Relaxed point defects in Y2O3 (Pnma)

Each is one defect in a periodic cell, named by the atoms that it adds and removes. Nearby atoms may have rearranged, and its site needn't be the most stable one. Unless it was free, the lattice is the bulk crystal's, which may come from another functional.

One interstitial H atom (HO144Y96, atomic moments summing to 0.8 μB), relaxed in r2SCAN:
241
Lattice="-11.9504 -9.9441 0 11.9504 -9.9441 0 0 -9.9441 12.9259" pbc="T T T"
Y -7.528 -14.086 0.65
Y -1.545 -14.096 0.63
Y 4.426 -14.09 0.648
Y -7.528 -10.774 0.65
Y -1.545 -10.764 0.63
Y 4.426 -10.771 0.648
Y -7.525 -7.459 0.649
Y -1.554 -7.455 0.65
Y 4.425 -7.457 0.65
Y -1.554 -17.405 0.65
Y 10.398 -10.774 0.65
Y -1.553 -4.142 0.65
O 0.826 -17.402 0.811
O -5.157 -14.091 0.811
O 0.838 -14.102 0.804
O 6.802 -14.087 0.808
O -11.125 -10.773 0.811
O -5.158 -10.769 0.81
O 0.838 -10.758 0.805
O 6.801 -10.773 0.808
O -5.151 -7.454 0.809
O 0.826 -7.457 0.811
O 6.799 -7.462 0.809
O 0.826 -4.143 0.811
O -2.901 -12.429 1.332
O -2.849 -15.748 1.377
O 3.145 -15.748 1.397
O -8.814 -12.43 1.398
O 3.146 -12.43 1.4
O 9.112 -12.43 1.397
O -8.812 -9.116 1.397
O -2.849 -9.112 1.377
O 3.145 -9.112 1.396
O 9.111 -9.118 1.396
O -2.839 -5.798 1.396
O 3.138 -5.8 1.397
H -0.927 -12.43 1.844
Y 1.123 -12.43 2.544
Y 1.084 -19.061 2.559
Y 1.082 -15.752 2.555
Y -4.889 -15.742 2.552
Y 7.058 -15.746 2.556
Y -10.868 -12.43 2.557
Y -4.901 -12.43 2.567
Y 7.061 -12.43 2.554
Y -4.889 -9.118 2.551
Y 1.082 -9.108 2.555
Y 7.058 -9.115 2.556
Y 1.084 -5.799 2.559
O -0.771 -20.72 2.83
O -0.774 -17.417 2.833
O 5.205 -17.406 2.831
O -6.747 -14.085 2.833
O 5.208 -14.088 2.831
O -6.747 -10.775 2.833
O 5.208 -10.772 2.83
O 5.205 -7.454 2.832
O -0.774 -7.443 2.833
O -0.771 -4.14 2.83
O -0.761 -14.188 2.861
O -0.761 -10.672 2.861
O 2.215 -20.719 3.626
O -3.759 -17.403 3.625
O 2.215 -17.407 3.628
O -9.735 -14.085 3.626
O -3.749 -14.082 3.623
O 2.225 -14.102 3.624
O 8.192 -14.087 3.625
O -3.75 -10.778 3.623
O 2.225 -10.759 3.624
O 8.193 -10.773 3.625
O -3.76 -7.458 3.625
O 2.215 -7.453 3.628
Y -1.904 -19.071 3.898
Y 4.072 -19.06 3.898
Y -1.913 -15.772 3.912
Y -7.879 -15.744 3.898
Y 4.07 -15.746 3.894
Y -7.883 -12.43 3.898
Y -1.872 -12.43 3.92
Y 4.084 -12.43 3.905
Y 10.046 -12.43 3.898
Y -1.913 -9.088 3.912
Y 4.07 -9.115 3.894
Y -1.904 -5.789 3.898
O 0.167 -12.43 5.02
O 0.15 -22.374 5.058
O 0.148 -19.062 5.061
O 0.143 -15.754 5.084
O -5.821 -15.742 5.056
O 6.124 -15.744 5.056
O -5.821 -12.43 5.055
O 6.125 -12.43 5.056
O -5.821 -9.118 5.056
O 0.143 -9.106 5.083
O 6.125 -9.116 5.056
O 0.148 -5.799 5.062
O -2.162 -20.718 5.643
O 3.815 -20.718 5.643
O -8.134 -17.402 5.643
O -2.165 -17.407 5.648
O 3.816 -17.403 5.643
O -8.136 -14.086 5.643
O -2.154 -14.073 5.647
O 3.814 -14.086 5.646
O 9.788 -14.086 5.643
O -2.154 -10.788 5.647
O 3.815 -10.774 5.646
O -2.165 -7.454 5.648
Y 1.435 -20.717 5.805
Y -4.545 -17.403 5.807
Y 1.438 -17.406 5.807
Y 7.405 -17.401 5.806
Y -10.515 -14.088 5.805
Y -4.537 -14.087 5.803
Y 1.438 -14.092 5.801
Y 7.409 -14.087 5.806
Y -4.537 -10.773 5.803
Y 1.438 -10.769 5.801
Y 7.409 -10.773 5.806
Y 1.438 -7.455 5.807
Y -1.438 -22.374 7.11
Y -7.413 -19.06 7.112
Y -1.437 -19.06 7.112
Y 4.54 -19.06 7.11
Y -7.41 -15.744 7.111
Y -1.43 -15.744 7.116
Y 4.538 -15.744 7.111
Y 10.514 -15.744 7.112
Y -7.41 -12.43 7.111
Y -1.445 -12.43 7.135
Y 4.535 -12.43 7.116
Y -1.431 -9.116 7.116
O 2.161 -22.374 7.27
O -3.817 -19.061 7.273
O 2.161 -19.061 7.273
O -9.788 -15.744 7.273
O -3.811 -15.742 7.269
O 2.161 -15.745 7.273
O 8.133 -15.743 7.273
O -3.817 -12.43 7.276
O 2.152 -12.43 7.267
O 8.132 -12.43 7.271
O -3.812 -9.118 7.269
O 2.161 -9.115 7.273
O -0.152 -24.031 7.86
O -6.13 -20.717 7.861
O -0.152 -20.717 7.861
O 5.825 -20.717 7.857
O -6.125 -17.401 7.855
O -0.152 -17.403 7.864
O 5.826 -17.403 7.855
O -6.125 -14.087 7.857
O -0.151 -14.085 7.861
O 5.821 -14.087 7.86
O -0.152 -10.775 7.862
O -0.152 -7.457 7.864
Y 1.907 -24.032 9.016
Y -4.075 -20.716 9.023
Y 1.907 -20.716 9.016
Y -10.047 -17.403 9.02
Y -4.072 -17.402 9.019
Y 1.904 -17.402 9.02
Y 7.878 -17.402 9.019
Y -4.074 -14.088 9.018
Y 1.901 -14.088 9.019
Y 7.876 -14.088 9.022
Y -4.074 -10.772 9.018
Y 1.901 -10.773 9.018
O -2.218 -22.375 9.283
O 3.761 -22.374 9.288
O -8.193 -19.058 9.29
O -2.218 -19.055 9.287
O 3.76 -19.059 9.289
O -8.19 -15.745 9.289
O -2.217 -15.743 9.291
O 3.757 -15.746 9.29
O 9.732 -15.749 9.287
O -2.219 -12.43 9.295
O 3.751 -12.43 9.289
O -2.217 -9.117 9.291
O 0.773 -25.688 10.083
O -5.211 -22.375 10.082
O 0.778 -22.374 10.076
O -5.207 -19.056 10.083
O 0.773 -19.06 10.083
O 6.745 -19.061 10.083
O -5.205 -15.744 10.083
O 0.769 -15.744 10.086
O 6.743 -15.748 10.083
O -5.205 -12.43 10.084
O 0.768 -12.431 10.086
O 0.769 -9.116 10.086
Y -1.083 -24.03 10.346
Y -1.084 -20.718 10.345
Y -7.063 -20.716 10.358
Y 4.89 -20.717 10.357
Y -7.058 -17.403 10.358
Y -1.085 -17.402 10.358
Y 4.892 -17.401 10.358
Y 10.865 -17.402 10.358
Y -7.06 -14.087 10.357
Y -1.086 -14.088 10.362
Y 4.887 -14.088 10.359
Y -1.086 -10.772 10.362
O -3.144 -24.033 11.506
O 2.836 -24.029 11.514
O -9.117 -20.717 11.517
O -3.145 -20.715 11.504
O 2.836 -20.719 11.514
O 8.81 -20.717 11.518
O -9.113 -17.405 11.516
O -3.14 -17.4 11.515
O 2.837 -17.4 11.516
O 8.81 -17.404 11.515
O -3.14 -14.087 11.518
O 2.833 -14.087 11.517
O -0.826 -25.691 12.099
O -6.807 -22.375 12.103
O -0.829 -22.374 12.073
O 5.147 -22.374 12.104
O -6.804 -19.06 12.103
O -0.826 -19.057 12.099
O 5.147 -19.06 12.102
O 11.122 -19.061 12.105
O -6.804 -15.744 12.102
O -0.829 -15.743 12.105
O 5.145 -15.744 12.103
O -0.829 -12.43 12.106
Y 1.555 -25.69 12.262
Y -4.428 -22.374 12.265
Y 1.545 -22.374 12.257
Y 7.525 -22.374 12.263
Y -10.4 -19.059 12.267
Y -4.423 -19.058 12.266
Y 1.555 -19.058 12.262
Y 7.525 -19.059 12.264
Y -4.425 -15.745 12.264
Y 1.55 -15.745 12.267
Y 7.527 -15.746 12.267
Y 1.55 -12.43 12.266

One interstitial B atom (BO72Y48, charge +3), loosely relaxed in r2SCAN:
121
Lattice="5.9752 -9.9441 0 5.9752 9.9441 0 0 0 12.9259" pbc="T T T"
Y 10.726 -0.83 0.495
Y 4.422 -4.15 0.649
Y 4.422 2.489 0.65
Y 10.399 2.489 0.618
Y 4.423 5.797 0.618
Y 4.293 -0.829 0.707
O 6.789 -7.457 0.812
O 0.946 -0.83 0.778
O 6.789 5.798 0.812
O 6.828 -4.124 0.858
O 6.828 2.466 0.859
O 7.118 -0.829 1.038
O 3.101 -2.524 1.402
O 9.085 -2.129 1.398
O 9.085 0.471 1.398
O 3.1 0.865 1.402
O 9.122 4.124 1.406
O 3.147 4.16 1.406
B 8.438 -0.829 1.738
Y 1.082 0.822 2.544
Y 7.059 7.464 2.544
Y 7.068 -5.864 2.56
Y 7.068 4.204 2.56
Y 6.848 -2.653 2.697
Y 6.847 0.994 2.697
O 5.175 -7.509 2.805
O 5.149 -4.153 2.842
O 5.137 -0.83 2.804
O 11.239 -0.83 2.795
O 5.149 2.494 2.843
O 5.175 5.851 2.805
O 8.258 -0.829 3.247
O 8.195 -4.146 3.598
O 2.205 -0.829 3.646
O 2.198 2.454 3.643
O 8.196 2.486 3.598
O 8.173 5.831 3.643
Y 4.07 -5.816 3.905
Y 3.992 -2.483 3.942
Y 10.068 -2.489 3.928
Y 3.993 0.825 3.942
Y 10.069 0.831 3.928
Y 4.07 4.158 3.905
O 6.197 -2.482 4.943
O 6.197 0.822 4.943
O 6.135 -5.809 5.017
O 6.135 4.15 5.016
O 6.072 -9.131 5.114
O 6.072 7.473 5.113
O 9.659 -0.829 5.555
O 9.778 2.499 5.636
O 3.802 5.786 5.635
O 3.819 -4.118 5.653
O 3.831 -0.83 5.654
O 3.82 2.459 5.654
Y 7.388 -7.465 5.817
Y 7.42 -4.159 5.802
Y 1.414 -0.829 5.834
Y 7.419 2.501 5.801
Y 7.387 5.806 5.817
Y 7.351 -0.83 5.895
Y 4.529 -5.799 7.118
Y 10.492 0.84 7.111
Y 4.529 4.141 7.117
Y 4.516 7.444 7.11
Y 4.515 -2.493 7.152
Y 4.516 0.833 7.152
O 8.127 -5.815 7.27
O 2.152 -2.475 7.291
O 8.126 -2.506 7.279
O 2.152 0.816 7.291
O 8.126 0.847 7.279
O 8.127 4.155 7.27
O 5.876 -0.83 7.769
O 5.803 -7.458 7.874
O 5.82 -4.145 7.855
O 5.819 2.487 7.855
O 5.804 5.8 7.874
O 5.764 9.114 7.892
Y 7.866 -4.148 8.993
Y 1.926 -0.829 9.026
Y 1.899 2.49 9.006
Y 7.865 2.488 8.993
Y 7.874 5.794 9.007
Y 7.872 -0.83 9.069
O 3.751 -5.794 9.304
O 3.772 -2.476 9.321
O 9.722 -2.506 9.295
O 3.772 0.817 9.321
O 9.721 0.847 9.294
O 3.751 4.135 9.303
O 6.753 -5.798 10.106
O 6.726 -2.512 10.101
O 0.788 0.834 10.079
O 6.726 0.853 10.101
O 6.753 4.139 10.106
O 6.763 7.451 10.079
Y 10.885 -0.83 10.246
Y 4.901 -7.454 10.33
Y 4.901 5.794 10.33
Y 4.894 -4.159 10.361
Y 4.889 -0.83 10.445
Y 4.895 2.499 10.361
O 8.771 -0.829 11.434
O 2.863 -0.83 11.541
O 2.895 -4.158 11.565
O 8.852 -4.124 11.613
O 2.895 2.499 11.565
O 8.852 2.465 11.614
O 5.166 -5.822 12.144
O 11.159 0.842 12.093
O 5.165 4.163 12.146
O 5.184 7.442 12.093
Y 1.595 -2.516 12.235
Y 7.539 -2.49 12.245
O 5.206 -2.414 12.208
O 5.205 0.754 12.207
Y 7.538 0.831 12.244
Y 1.595 0.856 12.236
Y 7.54 -5.798 12.289
Y 7.539 4.139 12.288

One interstitial B atom (BO72Y48, charge +1), loosely relaxed in r2SCAN:
121
Lattice="5.9752 -9.9441 0 5.9752 9.9441 0 0 0 12.9259" pbc="T T T"
O 6.792 -3.726 0.295
B 5.993 -2.486 0.257
O 6.792 -1.246 0.293
Y 4.252 -4.137 0.737
Y 4.252 -0.834 0.738
Y 10.466 -0.775 0.692
Y 4.392 2.485 0.686
Y 10.368 2.484 0.685
Y 4.489 5.748 0.691
O 0.798 -0.826 0.823
O 6.772 5.796 0.823
O 6.763 -7.423 0.863
O 6.763 2.451 0.862
O 8.997 0.776 1.303
O 3.022 4.195 1.301
O 2.969 -2.486 1.426
O 9.174 -2.485 1.364
O 3.062 0.879 1.459
O 9.038 4.092 1.459
Y 7.056 -2.486 2.461
Y 1.063 0.815 2.605
Y 7.04 4.158 2.606
Y 7.031 7.458 2.625
Y 7.042 -5.893 2.667
Y 7.039 0.919 2.666
O 5.291 -4.351 2.756
O 5.291 -0.622 2.755
O 5.171 -7.533 2.865
O 11.18 -0.817 2.865
O 5.172 2.563 2.865
O 5.204 5.788 2.864
O 8.212 -4.174 3.595
O 2.244 -0.83 3.646
O 8.212 -0.798 3.596
O 8.22 5.802 3.646
O 2.218 2.466 3.682
O 8.192 2.504 3.681
Y 4.06 -5.836 3.935
Y 4.155 -2.485 3.866
Y 10.016 -2.486 3.9
Y 4.062 0.863 3.932
Y 10.045 0.804 3.974
Y 4.068 4.167 3.976
O 6.177 -2.487 4.904
O 6.158 -5.828 5.045
O 6.159 0.855 5.046
O 6.139 -9.139 5.101
O 6.138 4.167 5.102
O 6.147 7.458 5.07
O 3.87 -4.116 5.631
O 3.869 -0.856 5.631
O 9.791 -0.843 5.652
O 3.825 2.479 5.687
O 9.8 2.49 5.686
O 3.816 5.816 5.651
Y 7.413 -4.142 5.778
Y 1.472 -0.84 5.826
Y 7.412 -0.832 5.779
Y 7.448 5.811 5.826
Y 7.419 -7.469 5.876
Y 7.419 2.499 5.874
Y 4.564 -5.794 7.144
Y 4.563 0.82 7.145
Y 10.54 0.838 7.132
Y 4.565 4.134 7.131
Y 4.524 7.458 7.131
Y 4.534 -2.485 7.16
O 8.144 -5.775 7.274
O 2.179 -2.487 7.315
O 8.127 -2.487 7.258
O 2.192 0.791 7.309
O 8.144 0.803 7.273
O 8.168 4.181 7.309
O 5.878 -7.448 7.832
O 5.878 2.475 7.832
O 5.843 -4.129 7.853
O 5.844 -0.843 7.853
O 5.801 5.81 7.929
O 5.802 9.105 7.928
Y 7.864 -4.174 8.985
Y 7.866 -0.799 8.982
Y 1.947 -0.831 9.069
Y 1.918 2.482 9.069
Y 7.894 2.49 9.069
Y 7.921 5.802 9.07
O 3.781 -5.767 9.333
O 3.79 -2.487 9.342
O 9.69 -2.487 9.342
O 3.781 0.795 9.333
O 9.767 0.923 9.255
O 3.792 4.049 9.255
O 6.707 -5.808 10.105
O 0.777 0.827 10.099
O 6.707 0.835 10.105
O 6.753 4.143 10.099
O 6.738 7.458 10.132
O 6.815 -2.485 10.168
Y 10.916 -0.773 10.284
Y 4.942 5.744 10.286
Y 4.884 -7.437 10.411
Y 4.923 -4.153 10.436
Y 4.921 -0.821 10.435
Y 4.884 2.465 10.411
O 8.934 -4.39 11.344
O 8.932 -0.584 11.344
O 2.791 2.493 11.509
O 8.767 2.478 11.51
O 2.797 -4.145 11.559
O 2.796 -0.827 11.559
Y 8.288 -2.488 11.951
O 4.99 -2.486 12.116
O 11.155 0.877 12.136
O 5.18 4.093 12.138
O 4.948 7.459 12.09
O 5.108 -5.788 12.187
O 5.108 0.816 12.185
Y 7.502 -5.78 12.297
Y 1.501 -2.488 12.284
Y 7.502 0.808 12.297
Y 1.524 0.859 12.299
Y 7.5 4.114 12.297

One interstitial B atom (BO72Y48, charge +2, atomic moments summing to 0.7 μB), loosely relaxed in r2SCAN:
121
Lattice="5.9752 -9.9441 0 5.9752 9.9441 0 0 0 12.9259" pbc="T T T"
B 6.054 -2.486 0.101
O 6.764 -3.699 0.301
O 6.764 -1.273 0.3
Y 4.212 -4.178 0.723
Y 4.212 -0.795 0.723
Y 10.481 -0.772 0.713
Y 4.389 2.499 0.679
Y 10.364 2.473 0.678
Y 4.506 5.742 0.713
O 0.819 -0.847 0.83
O 6.794 5.819 0.829
O 6.76 -7.431 0.86
O 6.76 2.458 0.86
O 9.167 -2.487 1.345
O 8.982 0.764 1.298
O 3.006 4.208 1.298
O 3.057 0.888 1.444
O 9.032 4.083 1.445
O 3.036 -2.486 1.473
Y 7.107 -2.486 2.491
Y 1.064 0.815 2.618
Y 7.039 4.157 2.617
Y 7.057 7.458 2.636
Y 7.043 -5.898 2.671
O 5.295 -4.29 2.725
O 5.295 -0.683 2.725
Y 7.043 0.925 2.672
O 5.168 -7.528 2.86
O 11.187 -0.813 2.866
O 5.168 2.555 2.86
O 5.212 5.785 2.866
O 8.218 -4.158 3.586
O 2.261 -0.818 3.648
O 8.218 -0.814 3.586
O 8.236 5.789 3.648
O 2.226 2.469 3.675
O 8.201 2.503 3.675
Y 4.076 -5.829 3.935
Y 4.152 -2.486 3.894
Y 10.054 -2.486 3.938
Y 4.076 0.857 3.935
Y 10.052 0.807 3.983
Y 4.078 4.165 3.983
O 6.193 -2.486 4.899
O 6.169 -5.817 5.017
O 6.169 0.845 5.017
O 6.161 7.458 5.049
O 6.142 -9.134 5.091
O 6.142 4.162 5.092
O 3.879 -4.122 5.639
O 3.879 -0.851 5.639
O 9.797 -0.849 5.657
O 3.829 2.473 5.684
O 9.804 2.5 5.684
O 3.821 5.82 5.657
Y 7.424 -4.139 5.777
Y 1.47 -0.842 5.819
Y 7.424 -0.833 5.777
Y 7.445 5.814 5.82
Y 7.416 -7.465 5.871
Y 7.416 2.491 5.871
Y 10.539 0.836 7.136
Y 4.564 4.137 7.136
Y 4.557 -5.792 7.159
Y 4.527 -2.487 7.172
Y 4.557 0.82 7.159
Y 4.517 7.457 7.157
O 8.138 -5.77 7.27
O 2.173 -2.486 7.311
O 8.116 -2.486 7.27
O 2.187 0.787 7.303
O 8.138 0.797 7.27
O 8.162 4.184 7.302
O 5.876 -7.446 7.821
O 5.876 2.474 7.821
O 5.822 -4.127 7.899
O 5.821 -0.846 7.898
O 5.791 5.811 7.945
O 5.79 9.104 7.945
Y 7.861 -4.174 8.999
Y 7.86 -0.799 8.999
Y 1.929 -0.833 9.055
Y 1.908 2.481 9.057
Y 7.884 2.49 9.056
Y 7.906 5.804 9.054
O 3.765 -5.77 9.338
O 3.765 0.797 9.338
O 9.763 0.933 9.253
O 3.788 4.037 9.253
O 3.775 -2.486 9.354
O 9.682 -2.486 9.357
O 6.696 -5.822 10.105
O 0.773 0.827 10.102
O 6.696 0.85 10.105
O 6.749 4.144 10.102
O 6.734 7.457 10.144
O 6.805 -2.487 10.209
Y 10.914 -0.765 10.283
Y 4.938 5.736 10.282
Y 4.878 -7.436 10.409
Y 4.917 -4.163 10.413
Y 4.918 -0.81 10.413
Y 4.878 2.463 10.409
O 8.905 -4.401 11.309
O 8.905 -0.572 11.31
O 2.793 2.489 11.52
O 8.769 2.482 11.521
O 2.808 -4.146 11.585
O 2.809 -0.826 11.585
Y 8.373 -2.486 11.946
O 4.963 -2.486 12.14
O 11.148 0.859 12.143
O 5.173 4.112 12.142
O 4.917 7.457 12.095
O 5.113 -5.786 12.196
O 5.113 0.814 12.196
Y 7.5 -5.793 12.281
Y 1.5 -2.485 12.269
Y 7.5 0.82 12.281
Y 1.515 0.855 12.295
Y 7.491 4.115 12.295

One interstitial S atom (O72SY48, charge -2), loosely relaxed in r2SCAN:
121
Lattice="5.9752 -9.9441 0 5.9752 9.9441 0 0 0 12.9259" pbc="T T T"
Y 4.454 -7.399 0.632
O 6.896 -0.829 0.642
Y 10.392 -0.829 0.646
Y 4.453 5.741 0.631
O 6.856 -4.19 0.724
Y 4.448 -0.829 0.668
O 6.856 2.533 0.724
O 6.764 -7.427 0.766
Y 4.478 -4.037 0.805
O 0.737 -0.829 0.755
Y 4.477 2.378 0.805
O 6.764 5.769 0.766
O 2.891 -2.49 1.058
O 2.89 0.831 1.058
O 9.137 -2.545 1.225
O 9.137 0.887 1.225
O 3.133 4.094 1.32
O 9.108 4.192 1.32
O 5.118 -2.177 2.244
O 5.118 0.522 2.244
Y 7.144 -2.78 2.389
Y 7.145 1.121 2.389
Y 7.112 -5.958 2.531
Y 1.167 0.774 2.454
Y 7.112 4.3 2.532
Y 7.141 7.512 2.454
O 5.285 -7.538 2.858
O 5.366 -4.572 2.87
O 11.287 -0.829 2.876
O 5.365 2.914 2.871
O 5.284 5.879 2.858
O 2.344 -0.829 3.565
S 8.203 -0.828 3.617
O 2.312 2.383 3.623
O 8.287 5.903 3.623
O 8.247 -4.3 3.658
O 8.247 2.642 3.658
Y 4.124 -5.877 3.982
Y 4.157 -2.573 4.047
Y 10.251 -2.513 4.04
Y 4.156 0.914 4.047
Y 10.251 0.855 4.04
Y 4.122 4.217 3.983
O 6.199 -9.131 5.172
O 6.142 -5.855 5.227
O 6.079 -2.516 5.244
O 6.079 0.856 5.243
O 6.143 4.197 5.226
O 6.199 7.474 5.173
O 3.872 -0.83 5.645
O 3.845 -4.216 5.693
O 9.843 2.429 5.7
O 3.845 2.556 5.693
O 3.868 5.857 5.7
Y 7.452 -4.153 5.834
Y 1.534 -0.829 5.822
O 9.881 -0.828 5.786
Y 7.451 2.493 5.833
Y 1.501 2.485 5.87
Y 7.476 5.802 5.869
Y 7.371 -0.83 6.055
Y 4.611 -5.822 7.163
Y 4.588 -2.51 7.183
Y 10.58 0.816 7.197
Y 4.587 0.85 7.182
Y 4.611 4.163 7.162
Y 4.605 7.47 7.196
O 8.19 -5.775 7.301
O 2.241 -2.479 7.281
O 8.169 -2.509 7.341
O 2.241 0.82 7.281
O 8.168 0.85 7.342
O 8.189 4.116 7.301
O 5.903 -7.466 7.884
O 5.865 -4.152 7.893
O 5.86 -0.829 7.895
O 5.865 2.493 7.891
O 5.901 5.807 7.885
O 5.898 9.115 7.906
Y 7.915 -4.15 9.055
Y 1.968 -0.829 9.054
Y 7.973 -0.83 9.141
Y 1.962 2.491 9.075
Y 7.915 2.491 9.055
Y 7.936 5.795 9.075
O 3.805 -5.817 9.3
O 3.812 -2.485 9.305
O 9.79 -2.482 9.313
O 3.812 0.827 9.305
O 9.789 0.824 9.314
O 3.806 4.159 9.3
O 0.77 0.826 10.03
O 6.745 7.46 10.03
O 6.75 -5.796 10.086
O 6.778 -2.474 10.084
O 6.778 0.815 10.084
O 6.751 4.138 10.085
Y 4.929 -7.453 10.366
Y 4.907 -4.148 10.423
Y 4.921 -0.83 10.385
Y 10.947 -0.829 10.362
Y 4.908 2.49 10.424
Y 4.93 5.796 10.366
O 2.765 -4.143 11.344
O 2.764 2.485 11.343
O 8.831 -4.163 11.44
O 2.783 -0.829 11.357
O 8.838 -0.829 11.403
O 8.831 2.505 11.441
O 5.139 -5.748 12.109
O 5.14 -2.516 12.076
O 11.129 0.844 12.074
O 5.14 0.857 12.076
O 5.138 4.09 12.109
O 5.154 7.442 12.074
Y 7.563 -5.811 12.24
Y 1.553 -2.486 12.202
Y 7.563 -2.479 12.227
Y 1.553 0.829 12.203
Y 7.563 0.821 12.227
Y 7.562 4.153 12.239

One interstitial S atom (O72SY48), loosely relaxed in r2SCAN:
121
Lattice="5.9752 -9.9441 0 5.9752 9.9441 0 0 0 12.9259" pbc="T T T"
Y 4.412 -4.145 0.648
Y 10.406 2.487 0.636
Y 4.409 5.777 0.619
Y 4.414 -0.822 0.655
Y 10.405 -0.837 0.675
Y 4.415 2.464 0.687
O 6.799 -7.47 0.785
O 6.806 -4.141 0.804
O 0.818 -0.852 0.807
O 6.816 -0.824 0.805
O 6.808 2.471 0.815
O 6.804 5.832 0.777
O 3.088 0.814 1.335
O 3.107 4.115 1.331
O 9.138 0.825 1.41
O 9.092 4.134 1.357
O 3.176 -2.479 1.451
O 9.15 -2.497 1.458
Y 7.09 -5.822 2.525
Y 1.13 0.813 2.54
Y 7.044 0.817 2.516
Y 7.075 7.412 2.515
Y 7.061 -2.508 2.569
Y 7.071 4.121 2.56
O 5.209 -7.424 2.778
O 5.229 -4.178 2.804
O 5.213 -0.775 2.819
O 5.213 2.414 2.843
O 5.198 5.722 2.758
O 11.208 -0.85 2.856
O 8.244 -4.208 3.596
O 8.239 -0.795 3.605
O 2.293 2.466 3.603
O 8.24 2.46 3.6
O 8.263 5.769 3.577
O 2.184 -0.894 3.694
Y 10.026 -2.566 3.8
Y 4.081 -2.506 3.829
Y 10.039 0.854 3.816
Y 4.129 -5.796 3.877
Y 4.127 4.106 3.917
Y 4.11 0.815 4.036
O 6.329 -2.518 4.826
O 6.06 7.227 4.843
O 6.097 -8.966 4.864
O 6.25 4.133 4.908
O 6.163 -5.828 5.012
O 6.19 0.855 5.132
O 4.242 -1.034 5.527
O 3.883 -4.138 5.615
Y 0.756 -0.893 5.597
O 9.928 -0.83 5.627
Y 7.492 -0.881 5.704
Y 1.511 2.501 5.724
Y 7.513 2.544 5.743
O 9.8 2.477 5.674
O 3.912 2.637 5.673
O 3.794 5.782 5.668
Y 7.49 5.786 5.717
Y 7.411 -4.166 5.758
S 2.97 0.006 6.465
Y 4.525 -5.784 7.153
O 2.04 -2.639 7.233
Y 4.44 -2.498 7.191
O 8.099 -2.478 7.236
Y 10.386 -2.546 7.175
Y 10.419 0.879 7.202
Y 4.445 4.16 7.185
O 8.145 4.17 7.24
O 8.052 -5.805 7.295
O 7.985 0.815 7.279
Y 5.198 0.876 7.303
O 1.717 1.039 7.389
O 5.747 9.085 7.771
O 5.766 -4.117 7.894
O 5.893 2.711 8.025
O 5.677 5.81 8.009
O 5.604 -7.43 8.08
O 5.825 -0.978 8.066
Y 1.837 -0.819 8.877
Y 7.798 -4.148 9.03
Y 7.803 5.835 8.991
Y 7.868 -0.852 9.093
Y 1.883 2.508 9.084
Y 7.887 2.563 9.106
O 3.779 0.902 9.215
O 3.69 -5.744 9.316
O 3.655 -2.471 9.308
O 9.663 -2.464 9.313
O 9.67 0.795 9.304
O 3.677 4.163 9.33
O 6.705 -5.771 10.106
O 6.72 -2.523 10.133
O 0.744 0.774 10.093
O 6.7 0.859 10.053
O 6.734 4.21 10.146
O 6.712 7.526 10.068
Y 4.879 -7.442 10.339
Y 4.84 -4.126 10.386
Y 4.823 -0.815 10.361
Y 10.853 -0.82 10.402
Y 4.863 2.525 10.4
Y 4.86 5.816 10.351
O 8.814 -4.137 11.549
O 8.76 -0.828 11.493
O 2.785 2.48 11.461
O 8.763 2.491 11.46
O 2.847 -4.12 11.575
O 2.865 -0.816 11.569
O 5.128 -5.803 12.106
O 5.129 -2.475 12.123
O 5.141 0.847 12.101
O 11.09 0.814 12.108
O 5.13 4.11 12.131
O 5.12 7.473 12.097
Y 1.539 -2.469 12.222
Y 7.503 0.832 12.243
Y 7.519 -5.8 12.264
Y 7.497 -2.49 12.27
Y 1.543 0.823 12.258
Y 7.525 4.163 12.29
